Relaxed point defects in PIn5As4 (R3m)

Each is one defect in a periodic cell, named by the atoms that it adds and removes. Nearby atoms may have rearranged, and its site needn't be the most stable one. Unless it was free, the lattice is the bulk crystal's, which may come from another functional.

One P vacancy (As28In35P6, charge -3), relaxed in r2SCAN:
69
Lattice="-8.5797 -7.4302 0 2.1449 -11.1454 0 0 -2.4767 17.5215" pbc="T T T"
P -4.331 -14.993 0.002
P -2.221 -11.225 0.014
P -4.185 -7.484 0.021
In -6.398 -18.202 1.931
In -6.456 -11.057 2.506
In 0.022 -7.375 2.543
In -2.145 -3.617 2.499
In -4.325 -14.809 2.553
In -2.118 -11.157 2.559
In -4.293 -7.459 2.575
As 0.178 -12.249 3.309
As -6.564 -8.557 3.358
As -4.272 -4.92 3.422
As -6.433 -16.033 3.522
As -4.304 -12.327 3.454
As -2.11 -8.663 3.472
As -0.011 -4.901 3.45
In 0.034 -12.348 5.955
In -6.45 -8.648 5.998
In -6.432 -16.068 6.132
In -4.302 -12.362 6.084
In -2.127 -8.662 6.098
In -4.298 -4.931 6.058
In -0.013 -4.938 6.084
As -4.275 -17.341 7.015
As -6.434 -13.591 7.035
As -2.115 -13.59 6.952
As -4.29 -9.884 6.995
As 0.02 -9.921 7.019
As -2.152 -6.184 7.017
As 0.003 -2.457 6.982
In -2.151 -13.605 9.61
In -4.285 -9.897 9.648
In -0.012 -2.465 9.631
In -4.291 -17.354 9.669
In -6.445 -13.608 9.677
In -0.004 -9.942 9.667
In -2.17 -6.195 9.674
As -0.003 -7.457 10.538
As -2.155 -3.708 10.541
As -6.425 -18.595 10.616
As -4.28 -14.865 10.55
As -2.145 -11.16 10.602
As -6.431 -11.129 10.552
As -4.296 -7.446 10.625
In -4.305 -14.881 13.224
In 0.007 -14.853 13.209
In -6.472 -11.117 13.213
In -0.011 -7.466 13.196
In -6.441 -18.654 13.304
In -2.121 -11.204 13.3
In -4.358 -7.484 13.317
As -0.001 -5.002 14.035
As -6.441 -16.136 14.112
As -2.141 -16.121 14.112
As -4.319 -12.406 14.108
As -2.144 -8.699 14.124
As 0.015 -12.446 14.276
As -6.469 -8.734 14.327
In -0.019 -4.418 16.69
In -2.184 -16.189 16.802
In -6.447 -16.116 16.805
In -4.336 -12.44 16.792
In -2.056 -8.664 16.798
In 0.223 -12.796 17.067
In -6.637 -9.072 17.139
P -6.554 -13.592 17.472
P 0.031 -10.038 17.514
P -2.053 -6.137 17.463

One P vacancy (As28In35P6, charge +1), relaxed in r2SCAN:
69
Lattice="-8.5797 -7.4302 0 2.1449 -11.1454 0 0 -2.4767 17.5215" pbc="T T T"
P -6.38 -11.198 0.039
P -4.21 -7.46 0.041
P -4.25 -14.811 0.065
P -2.122 -11.153 0.065
P 0.06 -7.451 0.066
P -2.168 -3.759 0.055
In 1.881 -10.99 2.115
In -2.221 -11.15 2.629
In -6.504 -11.068 2.615
In -4.356 -7.406 2.621
In -0.035 -7.36 2.628
In -2.182 -3.67 2.639
In -4.352 -14.835 2.651
As -6.64 -8.534 3.288
As -6.491 -16.113 3.45
As -0.014 -12.328 3.443
As -4.371 -12.351 3.503
As -2.186 -8.648 3.474
As -4.322 -4.925 3.493
As -0.037 -4.907 3.517
In -6.525 -8.612 5.996
In -6.472 -16.111 6.105
In -4.332 -12.353 6.144
In -0.01 -12.352 6.097
In -2.186 -8.647 6.12
In -4.316 -4.925 6.14
In -0.031 -4.936 6.156
As -4.312 -17.33 7.006
As -6.455 -13.633 7.006
As -2.157 -13.59 7.001
As -4.356 -9.864 6.972
As -0.035 -9.895 7.02
As -2.169 -6.179 7.036
As -0.013 -2.455 7.009
In -6.435 -13.633 9.645
In -2.137 -13.608 9.644
In -4.297 -9.907 9.638
In -4.311 -17.349 9.656
In -0.018 -9.921 9.659
In -2.153 -6.172 9.677
In -0.001 -2.462 9.655
As -4.273 -14.871 10.531
As -6.429 -11.155 10.544
As -4.289 -7.44 10.546
As 0.002 -7.439 10.539
As -6.445 -18.583 10.585
As -2.139 -11.156 10.599
As -2.134 -3.7 10.576
In -6.488 -18.593 13.226
In -4.268 -14.899 13.166
In -0.013 -14.817 13.219
In -6.359 -11.189 13.181
In 0.011 -7.463 13.164
In -4.252 -7.447 13.173
In -2.062 -11.19 13.266
As 0.026 -4.954 14.042
As -6.413 -16.111 14.088
As -2.118 -16.13 14.095
As -4.232 -12.432 14.088
As -6.428 -8.695 14.051
As -2.112 -8.695 14.105
As 0.072 -12.435 14.332
In -5.979 -8.42 16.581
In 0.012 -5.454 16.58
In -6.42 -16.155 16.721
In -2.115 -16.049 16.732
In -4.246 -12.41 16.714
In -2.058 -8.728 16.742
In 0.228 -12.52 17.085

One P vacancy (As28In35P6, charge -1), relaxed in r2SCAN:
69
Lattice="-8.5797 -7.4302 0 2.1449 -11.1454 0 0 -2.4767 17.5215" pbc="T T T"
P -6.323 -11.202 0.011
P 0.011 -7.4 0.047
P -2.172 -11.267 0.052
In 1.767 -10.931 2.041
In -4.348 -14.878 2.532
In -4.346 -7.425 2.547
In -2.168 -3.661 2.544
In -2.221 -11.175 2.612
In -6.461 -11.057 2.563
In -0.029 -7.349 2.605
As -6.657 -8.514 3.251
As -6.485 -16.106 3.447
As -4.3 -4.931 3.445
As -4.363 -12.402 3.478
As -0.017 -12.345 3.456
As -2.178 -8.66 3.46
As -0.02 -4.888 3.486
In -6.511 -8.619 5.944
In -6.461 -16.12 6.086
In -4.319 -12.383 6.112
In -0.011 -12.357 6.096
In -2.172 -8.656 6.096
In -4.303 -4.928 6.092
In -0.028 -4.933 6.117
As -4.343 -9.882 6.946
As -4.296 -17.34 6.994
As -6.456 -13.641 6.993
As -2.149 -13.606 7.017
As -0.024 -9.899 7.033
As -2.16 -6.182 7.028
As -0.003 -2.454 6.998
In -6.44 -13.644 9.634
In -4.29 -9.898 9.617
In -0.006 -2.459 9.647
In -4.306 -17.348 9.655
In -2.141 -13.609 9.67
In -0.018 -9.907 9.682
In -2.151 -6.169 9.683
As -6.421 -11.158 10.495
As -6.444 -18.581 10.598
As -4.281 -14.871 10.554
As -2.142 -11.148 10.618
As -4.289 -7.439 10.558
As 0.003 -7.426 10.574
As -2.133 -3.697 10.602
In -6.415 -11.143 13.129
In -4.278 -14.875 13.214
In -4.287 -7.448 13.215
In 0.027 -7.428 13.23
In -6.453 -18.62 13.263
In 0.029 -14.832 13.274
In -2.083 -11.186 13.313
As -6.411 -16.125 14.114
As -2.122 -16.124 14.11
As -4.274 -12.398 14.103
As -6.421 -8.71 14.102
As -2.114 -8.667 14.107
As 0.056 -4.945 14.1
As 0.064 -12.428 14.368
In 0.351 -4.644 16.746
In -6.374 -16.182 16.776
In -2.145 -16.228 16.774
In -4.202 -12.394 16.768
In -6.532 -9.151 16.753
In -2.04 -8.528 16.752
In 0.102 -12.484 17.167
P -4.309 -17.612 17.498
P -4.153 -9.895 17.513
P -1.953 -6.017 17.506

One P vacancy (As28In35P6, charge -2, atomic moments summing to 0.5 μB), relaxed in r2SCAN:
69
Lattice="-8.5797 -7.4302 0 2.1449 -11.1454 0 0 -2.4767 17.5215" pbc="T T T"
P -4.304 -15.017 0.001
P -2.216 -11.222 0.038
P -4.179 -7.454 0.014
P 0.006 -7.434 0.024
In 1.999 -10.864 1.816
In -6.446 -11.056 2.547
In -2.16 -3.637 2.537
In -4.331 -14.834 2.553
In -2.154 -11.166 2.591
In -4.311 -7.446 2.569
In 0.004 -7.358 2.58
As 0.125 -12.278 3.34
As -6.61 -8.529 3.29
As -6.45 -16.107 3.432
As -4.284 -4.928 3.441
As -4.321 -12.359 3.476
As -2.135 -8.663 3.471
As -0.009 -4.892 3.471
In 0.028 -12.347 5.994
In -6.478 -8.633 5.957
In -6.442 -16.106 6.07
In -4.301 -12.372 6.105
In -2.142 -8.66 6.101
In -4.298 -4.93 6.08
In -0.014 -4.936 6.102
As -4.286 -17.341 7
As -6.438 -13.63 7
As -2.113 -13.593 6.976
As -4.315 -9.881 6.971
As 0.007 -9.912 7.022
As -2.151 -6.183 7.026
As 0.005 -2.455 6.987
In -6.442 -13.632 9.646
In -2.139 -13.609 9.634
In -4.292 -9.9 9.633
In -0.007 -2.464 9.636
In -4.302 -17.354 9.657
In -0.007 -9.929 9.672
In -2.163 -6.186 9.681
As -4.277 -14.869 10.546
As -6.429 -11.149 10.531
As -6.433 -18.593 10.615
As -2.142 -11.157 10.609
As -4.299 -7.446 10.598
As 0.001 -7.444 10.556
As -2.141 -3.705 10.578
In -4.294 -14.884 13.215
In 0.016 -14.854 13.25
In -6.446 -11.13 13.186
In 0.003 -7.445 13.215
In -6.438 -18.646 13.293
In -2.101 -11.199 13.305
In -4.341 -7.479 13.275
As -6.429 -16.134 14.11
As -2.137 -16.128 14.112
As -4.296 -12.407 14.103
As -2.136 -8.687 14.112
As 0.027 -4.976 14.096
As 0.041 -12.444 14.327
As -6.452 -8.734 14.267
In -2.168 -16.177 16.787
In -6.404 -16.149 16.785
In -4.285 -12.406 16.775
In -2.082 -8.601 16.77
In 0.146 -4.642 16.778
In -6.595 -9.054 17.023
In 0.091 -12.541 17.121
P -6.425 -13.658 17.513
P -2.048 -6.107 17.497

One As vacancy (As27In35P7, charge +3), relaxed in r2SCAN:
69
Lattice="-8.5797 -7.4302 0 2.1449 -11.1454 0 0 -2.4767 17.5215" pbc="T T T"
P -6.433 -18.574 0.025
P -4.292 -14.866 0.014
P -6.433 -11.129 0.024
P -2.157 -11.15 0.026
P -4.273 -7.439 0.02
P 0.003 -7.431 0.007
P -2.147 -3.712 0.022
In -6.436 -18.577 2.589
In -4.295 -14.864 2.574
In -6.428 -11.141 2.58
In -2.145 -11.148 2.584
In -4.285 -7.438 2.578
In 0.006 -7.432 2.564
In -2.147 -3.709 2.576
As -4.281 -12.393 3.447
As -2.128 -8.674 3.45
As -4.28 -4.964 3.439
As 0.008 -4.96 3.432
As -6.428 -16.106 3.459
As 0.008 -12.39 3.466
As -6.423 -8.673 3.459
In -4.268 -4.98 6.05
In -0.024 -4.98 6.042
In -6.429 -16.047 6.077
In -4.284 -12.389 6.061
In -0.054 -12.425 6.083
In -6.375 -8.721 6.073
In -2.13 -8.65 6.065
As -4.3 -17.372 6.929
As 0.039 -9.936 6.946
As 0.009 -2.476 6.926
As -2.165 -13.666 6.985
As -6.431 -13.597 6.974
As -4.237 -9.93 6.984
As -2.133 -6.201 7.018
In -3.847 -17.101 9.436
In -0.009 -2.968 9.442
In -0.444 -9.655 9.455
In -6.405 -13.627 9.578
In -2.165 -13.61 9.592
In -4.321 -9.91 9.594
In -2.119 -6.164 9.655
As -4.296 -14.845 10.592
As -6.412 -11.157 10.593
As -2.192 -11.178 10.589
As -4.242 -7.46 10.59
As 0.049 -7.392 10.595
As -2.187 -3.685 10.606
In -4.251 -14.849 13.25
In -6.465 -11.182 13.249
In -2.186 -11.096 13.243
In -4.298 -7.368 13.242
In -0.057 -7.444 13.248
In -2.111 -3.737 13.261
In -6.443 -18.569 13.778
As -2.124 -16.077 14.138
As -6.43 -16.03 14.124
As -4.288 -12.384 14.108
As -0.064 -12.407 14.124
As -6.379 -8.707 14.119
As -2.178 -8.654 14.13
As 0.008 -4.984 14.139
In -6.441 -16.071 16.81
In -2.154 -16.097 16.794
In -4.296 -12.379 16.766
In -0.025 -12.391 16.808
In -6.423 -8.677 16.809
In -2.148 -8.655 16.788
In -0.012 -4.946 16.797

One As vacancy (As27In35P7, charge -3), relaxed in r2SCAN:
69
Lattice="-8.5797 -7.4302 0 2.1449 -11.1454 0 0 -2.4767 17.5215" pbc="T T T"
P -4.273 -14.854 0.017
P -6.436 -11.124 0.03
P 0.015 -7.433 0.03
P -2.145 -3.708 0.011
In -2.164 -11.124 2.543
In -6.446 -18.559 2.552
In -4.292 -14.861 2.586
In -6.441 -11.133 2.592
In -4.286 -7.418 2.558
In -0.007 -7.447 2.595
In -2.164 -3.71 2.585
As -6.426 -16.107 3.525
As -4.286 -12.383 3.498
As -0.014 -12.371 3.458
As -6.427 -8.651 3.461
As -2.149 -8.673 3.515
As -4.293 -4.962 3.522
As -0.001 -4.961 3.478
In -0.008 -12.346 6.122
In -6.453 -8.615 6.115
In -0.002 -4.972 6.138
In -6.442 -16.173 6.208
In -4.303 -12.39 6.176
In -2.13 -8.707 6.207
In -4.356 -4.987 6.208
As 0.002 -2.482 6.943
As -2.144 -6.199 7.047
As -6.44 -13.655 7.051
As -2.138 -13.641 7.05
As -4.317 -9.91 7.05
As -4.315 -17.379 7.223
As -0.001 -9.941 7.178
In 0.032 -1.791 9.558
In -2.189 -13.776 9.743
In -6.46 -13.641 9.744
In -4.314 -9.931 9.743
In -2.005 -6.154 9.718
In -4.617 -17.891 10.029
In 0.324 -10.432 9.958
As -4.373 -15.12 10.523
As -2.197 -11.254 10.548
As -6.595 -11.062 10.484
As 0.036 -7.658 10.519
As -1.948 -3.572 10.485
As -4.196 -7.411 10.552
In -6.405 -18.305 12.61
In 0.011 -14.762 13.138
In -6.453 -11.051 13.131
In -4.336 -14.847 13.162
In -2.124 -11.18 13.179
In -4.278 -7.456 13.189
In 0.036 -7.4 13.155
As -2.12 -16.069 14.041
As 0.151 -12.268 13.987
As -6.529 -8.565 14.012
As -6.432 -16.079 14.135
As -4.315 -12.358 14.059
As -2.104 -8.676 14.083
As 0.001 -4.922 14.065
In 0.017 -12.354 16.63
In -6.439 -8.65 16.647
In -6.434 -16.078 16.745
In -2.146 -16.078 16.684
In -4.307 -12.372 16.697
In -2.129 -8.664 16.712
In -0.006 -4.941 16.703
P -6.43 -21.039 17.51
P -2.137 -13.598 17.493
P -4.282 -9.895 17.513

One As vacancy (As27In35P7, charge +1), relaxed in r2SCAN:
69
Lattice="-8.5797 -7.4302 0 2.1449 -11.1454 0 0 -2.4767 17.5215" pbc="T T T"
P -4.233 -14.886 0.002
P -6.426 -11.129 0.011
P -8.564 -7.445 0.015
P -0.016 -7.446 0.018
P -2.155 -3.717 0.008
In -6.442 -18.581 2.581
In -4.274 -14.864 2.599
In -6.435 -11.146 2.609
In -2.134 -11.142 2.565
In -4.294 -7.446 2.557
In -0.006 -7.427 2.612
In -2.144 -3.707 2.578
As -6.424 -16.106 3.465
As -4.27 -12.387 3.469
As 0.004 -12.391 3.483
As -6.428 -8.671 3.468
As -2.144 -8.678 3.472
As -4.265 -4.976 3.458
As 0.002 -4.953 3.486
In -6.439 -16.107 6.115
In -4.286 -12.39 6.122
In -0.012 -12.391 6.132
In -6.43 -8.682 6.114
In -2.144 -8.675 6.12
In -4.289 -4.955 6.104
In 0.006 -4.941 6.139
As -4.277 -17.351 6.975
As -6.424 -13.636 7.01
As -2.146 -13.646 7.031
As -4.277 -9.916 7.012
As 0.006 -9.919 7.021
As -2.134 -6.198 7.002
As 0.008 -2.467 7.029
In -4.301 -17.319 9.6
In -2.175 -6.18 9.643
In -6.393 -13.616 9.651
In -2.165 -13.645 9.683
In 0.012 -9.968 9.667
In -4.285 -9.88 9.658
In 0.013 -2.449 9.678
As -6.419 -11.143 10.536
As 0.019 -7.453 10.493
As -6.396 -18.551 10.599
As -4.302 -14.896 10.604
As -2.156 -11.169 10.552
As -4.294 -7.415 10.565
As -2.122 -3.704 10.552
In -0.402 -7.264 13.038
In -6.229 -18.095 13.237
In -4.61 -15.29 13.246
In 0.055 -14.692 13.182
In -2.186 -11.339 13.185
In -6.389 -11.141 13.164
In -4.28 -7.383 13.225
As -4.382 -12.638 14.049
As -2.14 -15.999 14.052
As 0.179 -12.171 14.067
As -2.204 -8.815 14.103
As -6.452 -8.63 14.076
As 0.014 -4.916 14.104
In -2.125 -16.06 16.687
In -4.265 -12.399 16.683
In 0.027 -12.394 16.702
In -6.431 -8.699 16.709
In -2.164 -8.649 16.746
In -0.029 -4.961 16.754
In -6.419 -16.112 17.129
P -2.115 -13.608 17.518
P -4.28 -9.935 17.51

One As vacancy (As27In35P7, charge -1), relaxed in r2SCAN:
69
Lattice="-8.5797 -7.4302 0 2.1449 -11.1454 0 0 -2.4767 17.5215" pbc="T T T"
P -6.454 -11.155 0
P -2.161 -11.128 0.022
P -0.027 -7.421 0.031
P -2.159 -3.701 0.016
In -4.277 -7.426 2.543
In -6.439 -18.557 2.567
In -4.304 -14.873 2.578
In -6.436 -11.165 2.562
In -2.147 -11.134 2.595
In -0.022 -7.435 2.6
In -2.148 -3.69 2.592
As -6.415 -8.679 3.411
As -6.446 -16.104 3.516
As -4.281 -12.397 3.487
As 0.011 -12.365 3.52
As -4.282 -4.962 3.469
As 0.004 -4.952 3.485
As -2.134 -8.679 3.561
In -6.403 -8.662 6.041
In -4.277 -4.965 6.123
In 0.035 -4.956 6.137
In -6.456 -16.157 6.185
In -4.276 -12.402 6.15
In 0.04 -12.348 6.194
In -2.062 -8.727 6.27
As -4.263 -17.372 7.005
As -6.411 -13.656 7.032
As -2.112 -13.65 7.034
As -4.267 -9.924 7.04
As -2.106 -6.193 7.022
As 0.066 -2.475 6.997
As 0.094 -9.971 7.347
In -4.51 -17.896 9.631
In -8.2 -9.467 9.619
In -2.161 -13.819 9.699
In -6.394 -13.691 9.692
In -4.162 -9.888 9.709
In -2.028 -6.037 9.661
In 0.259 -10.125 10.212
As -4.353 -15.205 10.493
As -6.339 -11.164 10.531
As -4.199 -7.355 10.511
As -1.886 -3.493 10.502
As -2.133 -11.311 10.585
As 0.008 -7.458 10.576
In -6.79 -18.379 12.782
In -4.358 -14.884 13.135
In -0.026 -14.8 13.145
In -4.351 -7.414 13.15
In -2.234 -11.17 13.218
In -6.477 -11.059 13.163
In -0.039 -7.344 13.208
As -6.643 -8.523 13.887
As -6.498 -16.081 14.088
As -2.158 -16.07 14.056
As -4.376 -12.402 14.076
As -0.049 -12.352 14.098
As -2.187 -8.655 14.065
As -0.029 -4.886 14.095
In -6.504 -8.623 16.598
In -6.463 -16.109 16.727
In -2.159 -16.071 16.71
In -4.321 -12.384 16.717
In -0.019 -12.361 16.734
In -2.17 -8.653 16.707
In -0.023 -4.938 16.731
P -4.298 -17.332 17.519
P 2.135 -13.606 17.519
P -4.328 -9.889 17.472

One As vacancy (As27In35P7, charge -2, atomic moments summing to 0.6 μB), relaxed in r2SCAN:
69
Lattice="-8.5797 -7.4302 0 2.1449 -11.1454 0 0 -2.4767 17.5215" pbc="T T T"
P -4.295 -14.852 0.007
P -6.455 -11.139 0.012
P -2.162 -11.129 0.014
P -0.016 -7.422 0.031
P -2.16 -3.704 0.012
In -4.281 -7.426 2.546
In -6.443 -18.565 2.563
In -4.298 -14.866 2.58
In -6.438 -11.154 2.572
In -2.157 -11.136 2.585
In -0.018 -7.433 2.595
In -2.153 -3.7 2.586
As -6.42 -8.671 3.434
As -6.438 -16.105 3.506
As -4.286 -12.393 3.502
As 0.001 -12.374 3.501
As -2.142 -8.676 3.53
As -4.285 -4.964 3.485
As 0.004 -4.952 3.49
In -6.417 -8.653 6.074
In 0.03 -4.956 6.147
In -6.453 -16.16 6.174
In -4.28 -12.395 6.17
In 0.028 -12.346 6.171
In -2.081 -8.717 6.224
In -4.289 -4.972 6.15
As -6.416 -13.657 7.041
As -2.116 -13.648 7.042
As -4.276 -9.913 7.049
As -2.111 -6.194 7.034
As 0.045 -2.472 6.999
As -4.276 -17.369 7.06
As 0.052 -9.949 7.252
In -8.299 -9.366 9.631
In -4.557 -17.889 9.728
In -2.18 -13.79 9.717
In -6.436 -13.674 9.715
In -4.199 -9.893 9.731
In -2.016 -6.058 9.688
In 0.352 -10.251 10.084
As -4.374 -15.18 10.503
As -6.42 -11.124 10.517
As 0.001 -7.541 10.548
As -4.205 -7.355 10.524
As -1.912 -3.493 10.505
As -2.134 -11.281 10.566
In -6.632 -18.407 12.715
In -4.37 -14.886 13.148
In -0.023 -14.775 13.155
In -2.201 -11.179 13.199
In -6.47 -11.06 13.16
In -4.33 -7.426 13.165
In -0.016 -7.371 13.181
As -6.587 -8.549 13.962
As -6.488 -16.103 14.1
As -2.153 -16.068 14.052
As -4.359 -12.398 14.069
As 0.015 -12.316 14.077
As -2.165 -8.665 14.065
As -0.025 -4.903 14.081
In -6.476 -8.637 16.63
In -6.459 -16.093 16.726
In -2.163 -16.072 16.702
In -4.32 -12.381 16.71
In -0.02 -12.361 16.709
In -2.159 -8.656 16.703
In -0.024 -4.935 16.718
P 2.134 -13.606 17.519
P -4.308 -9.895 17.491

One In vacancy (As28In34P7, charge -3), relaxed in r2SCAN:
69
Lattice="-8.5797 -7.4302 0 2.1449 -11.1454 0 0 -2.4767 17.5215" pbc="T T T"
P -4.287 -14.867 0.007
P -2.14 -11.151 0.018
P -6.428 -11.147 0.013
P -8.575 -7.438 0.018
P -4.283 -7.438 0.011
P 0.007 -7.435 0.008
P -2.136 -3.715 0.015
In -6.438 -18.57 2.595
In -4.301 -14.855 2.58
In -6.439 -11.15 2.585
In -2.156 -11.148 2.595
In -4.294 -7.427 2.586
In 0.004 -7.423 2.583
In -2.146 -3.716 2.593
As -6.428 -16.101 3.509
As -4.288 -12.391 3.511
As 0.006 -12.387 3.509
As -6.428 -8.675 3.506
As -2.137 -8.672 3.5
As -4.289 -4.955 3.505
As 0.006 -4.958 3.512
In -6.442 -15.956 6.194
In -4.421 -12.45 6.2
In -0.003 -12.384 6.191
In -6.442 -8.666 6.189
In -2.153 -8.676 6.182
In 0.111 -5.025 6.203
In -4.298 -4.949 6.189
As 0.03 -9.901 7.047
As -2.125 -6.192 7.049
As -4.312 -17.328 7.053
As -2.164 -13.61 7.054
As -4.288 -9.936 7.056
As 0.003 -2.507 7.056
As -6.433 -13.629 7.368
In -4.292 -17.184 9.746
In -2.237 -13.702 9.745
In -0.014 -9.762 9.739
In -2.038 -6.294 9.74
In 0.131 -2.53 9.747
In -4.433 -9.974 9.751
As -4.573 -14.672 10.431
As -6.433 -11.516 10.429
As 0.314 -7.252 10.416
As -6.433 -18.573 10.517
As -2.135 -11.149 10.512
As -4.302 -7.437 10.524
As -2.123 -3.742 10.512
In -4.283 -14.857 13.027
In -6.436 -11.132 13.017
In -0.009 -7.43 13.01
In -2.164 -11.145 13.146
In -2.125 -3.734 13.147
In -6.429 -18.549 13.151
In -4.294 -7.43 13.159
As -6.43 -16.07 14.053
As -2.146 -16.092 14.064
As -4.303 -12.395 14.055
As 0.01 -12.389 14.064
As -6.433 -8.686 14.068
As -2.122 -8.664 14.064
As 0.037 -4.972 14.055
In -6.438 -16.094 16.686
In -2.15 -16.099 16.702
In -4.292 -12.386 16.689
In -0.003 -12.387 16.704
In -6.439 -8.676 16.703
In -2.144 -8.663 16.702
In 0.001 -4.954 16.688

One In vacancy (As28In34P7, charge -2, atomic moments summing to 0.6 μB), relaxed in r2SCAN:
69
Lattice="-8.5797 -7.4302 0 2.1449 -11.1454 0 0 -2.4767 17.5215" pbc="T T T"
P -4.288 -14.871 0.003
P -2.14 -11.152 0.018
P -6.426 -11.147 0.016
P -8.576 -7.437 0.023
P -4.28 -7.436 0.009
P 0.007 -7.435 0.01
P -2.138 -3.714 0.019
In -6.437 -18.568 2.599
In -4.301 -14.858 2.575
In -6.439 -11.151 2.589
In -2.158 -11.149 2.595
In -4.294 -7.427 2.584
In 0.003 -7.424 2.584
In -2.148 -3.717 2.596
As -6.428 -16.097 3.506
As -4.29 -12.396 3.505
As 0.004 -12.386 3.504
As -6.429 -8.674 3.504
As -2.139 -8.673 3.497
As -4.29 -4.956 3.499
As 0.005 -4.959 3.507
In -6.435 -15.94 6.181
In -4.431 -12.469 6.182
In -0.009 -12.387 6.174
In -6.449 -8.66 6.177
In -2.155 -8.674 6.169
In 0.114 -5.037 6.184
In -4.299 -4.947 6.171
As -4.314 -17.319 7.047
As -2.171 -13.608 7.046
As -4.299 -9.946 7.027
As 0.033 -9.893 7.028
As -2.129 -6.191 7.039
As -0.004 -2.511 7.037
As -6.444 -13.624 7.388
In -4.263 -17.176 9.721
In -2.254 -13.696 9.722
In -4.38 -9.998 9.693
In 0.04 -9.793 9.692
In -2.046 -6.285 9.712
In 0.068 -2.543 9.705
As -4.596 -14.656 10.441
As 0.291 -7.25 10.447
As -6.396 -18.573 10.53
As -6.459 -11.46 10.46
As -2.113 -11.135 10.523
As -4.304 -7.467 10.529
As -2.163 -3.744 10.522
In -4.27 -14.857 13.033
In -6.437 -11.155 13.069
In 0.012 -7.415 13.057
In -6.43 -18.551 13.17
In -2.157 -11.139 13.163
In -4.287 -7.432 13.169
In -2.133 -3.731 13.162
As -6.413 -16.071 14.061
As -2.146 -16.098 14.071
As -4.29 -12.401 14.064
As 0.009 -12.39 14.071
As -6.428 -8.69 14.064
As -2.113 -8.66 14.065
As 0.026 -4.964 14.079
In -6.438 -16.094 16.7
In -2.153 -16.099 16.713
In -4.291 -12.385 16.703
In -0.003 -12.386 16.717
In -6.44 -8.68 16.709
In -2.14 -8.659 16.711
In -0.001 -4.954 16.715

One interstitial P atom (As28In35P8, charge +1), loosely relaxed in r2SCAN:
71
Lattice="-8.5797 -7.4302 0 2.1449 -11.1454 0 0 -2.4767 17.5215" pbc="T T T"
P -6.446 -11.117 0.02
P 2.015 -11.171 0.066
P -2.138 -11.037 0.069
P -4.308 -7.49 0.062
P -2.098 -3.71 0.062
In -0.033 -7.413 2.537
In -6.472 -18.574 2.632
In -4.247 -14.886 2.556
In -6.442 -11.133 2.582
In -2.151 -11.12 2.638
In -4.296 -7.457 2.627
In -2.117 -3.711 2.625
As -6.44 -16.075 3.417
As -4.29 -12.402 3.44
As -0.015 -12.391 3.514
As -6.453 -8.672 3.489
As -2.131 -8.658 3.506
As -4.259 -4.971 3.473
As 0.024 -4.964 3.478
In -6.458 -16.073 6.07
In -4.307 -12.396 6.088
In -6.469 -8.665 6.129
In -2.159 -8.653 6.142
In -4.312 -4.941 6.118
In -0.008 -4.943 6.112
In -0.025 -12.377 6.151
As -4.318 -17.325 6.973
As -6.442 -13.617 7.001
As -2.161 -13.623 7.017
As -4.304 -9.922 6.97
As 0 -9.894 6.999
As -2.149 -6.175 6.992
As -0.017 -2.482 7.027
In -4.357 -17.299 9.608
In -6.466 -13.599 9.64
In -4.31 -9.933 9.598
In -0.018 -9.877 9.634
In -2.143 -6.162 9.62
In -2.168 -13.609 9.654
In -0.028 -2.468 9.664
As -4.316 -7.424 10.39
As -6.459 -18.566 10.533
As -4.313 -14.844 10.529
As -2.151 -11.132 10.526
As -0.014 -7.413 10.546
As -6.446 -11.127 10.553
As -2.168 -3.715 10.565
In -4.212 -7.492 12.98
In -6.488 -18.57 13.165
In -4.345 -14.844 13.158
In -6.399 -11.168 13.192
In -2.137 -11.141 13.159
In 0.024 -7.418 13.182
In -2.116 -3.737 13.2
As -6.441 -16.113 14.092
As -2.215 -16.112 14.089
As -4.256 -12.389 14.093
As -0.022 -12.406 14.086
As -2.129 -8.663 14.054
As -6.459 -8.626 14.107
As 0.025 -4.942 14.104
P -3.366 -17.861 15.476
In -6.556 -16.046 16.734
In -4.316 -12.407 16.729
In -0.032 -12.285 16.721
In -2.306 -8.601 16.688
In 0.003 -4.951 16.746
In -1.955 -15.923 16.857
In -6.514 -8.917 16.862
P -4.375 -17.297 17.416
P -0.112 -9.836 17.5

One interstitial P atom (As28In35P8, charge +3), relaxed in r2SCAN:
71
Lattice="-8.5797 -7.4302 0 2.1449 -11.1454 0 0 -2.4767 17.5215" pbc="T T T"
P -6.42 -18.502 0.066
P -4.334 -14.841 0.06
P -6.388 -11.144 0.067
P -2.139 -11.088 0.061
P 0.03 -7.451 0.07
P -4.341 -7.426 0.09
In -6.424 -18.54 2.634
In -4.316 -14.827 2.628
In -6.427 -11.118 2.64
In -2.168 -11.118 2.63
In -0.007 -7.446 2.64
In -4.304 -7.433 2.657
In -2.142 -3.702 2.714
As -6.427 -16.083 3.507
As -4.286 -12.37 3.497
As 0.004 -12.355 3.455
As -6.444 -8.658 3.51
As -2.148 -8.66 3.512
As 0.02 -4.961 3.469
As -4.304 -4.942 3.465
In -6.44 -16.079 6.136
In -4.3 -12.364 6.13
In -0.009 -12.377 6.112
In -2.164 -8.657 6.15
In -6.447 -8.641 6.143
In -4.288 -4.921 6.122
In -0.016 -4.937 6.128
As -4.28 -17.31 6.995
As -6.435 -13.607 6.996
As -2.147 -13.598 7
As -4.304 -9.9 7.013
As 0.001 -9.903 6.977
As -2.149 -6.18 7.002
As -0.002 -2.465 6.99
In -4.296 -17.294 9.618
In -6.429 -13.604 9.619
In -2.159 -13.576 9.627
In -4.328 -9.886 9.632
In 0.011 -9.901 9.594
In -2.16 -6.167 9.63
In -0.015 -2.43 9.613
As -6.424 -18.545 10.519
As -6.468 -11.142 10.53
As -2.149 -11.088 10.514
As -4.301 -7.414 10.502
As 0.003 -7.423 10.476
As -2.148 -3.684 10.485
As -4.272 -14.83 10.55
In -6.441 -18.534 13.132
In -0.019 -14.718 13.078
In -2.119 -11.192 13.111
In -6.356 -11.109 13.131
In -4.446 -7.484 13.098
In 0.128 -7.496 13.067
In -4.318 -14.761 13.168
As -6.366 -16.092 14.139
As -2.069 -16.149 14.127
As 0.02 -12.312 14.126
As -6.522 -8.685 14.14
As -0.097 -4.998 14.144
As -4.26 -12.302 14.163
As -2.165 -8.538 14.177
P -2.077 -6.21 15.028
In -6.465 -16.07 16.786
In -2.289 -15.997 16.828
In 0 -12.375 16.772
In -4.286 -12.348 16.818
In -6.435 -8.618 16.785
In -2.158 -8.833 16.88
In 0.157 -4.83 16.861
P -2.123 -6.179 17.344
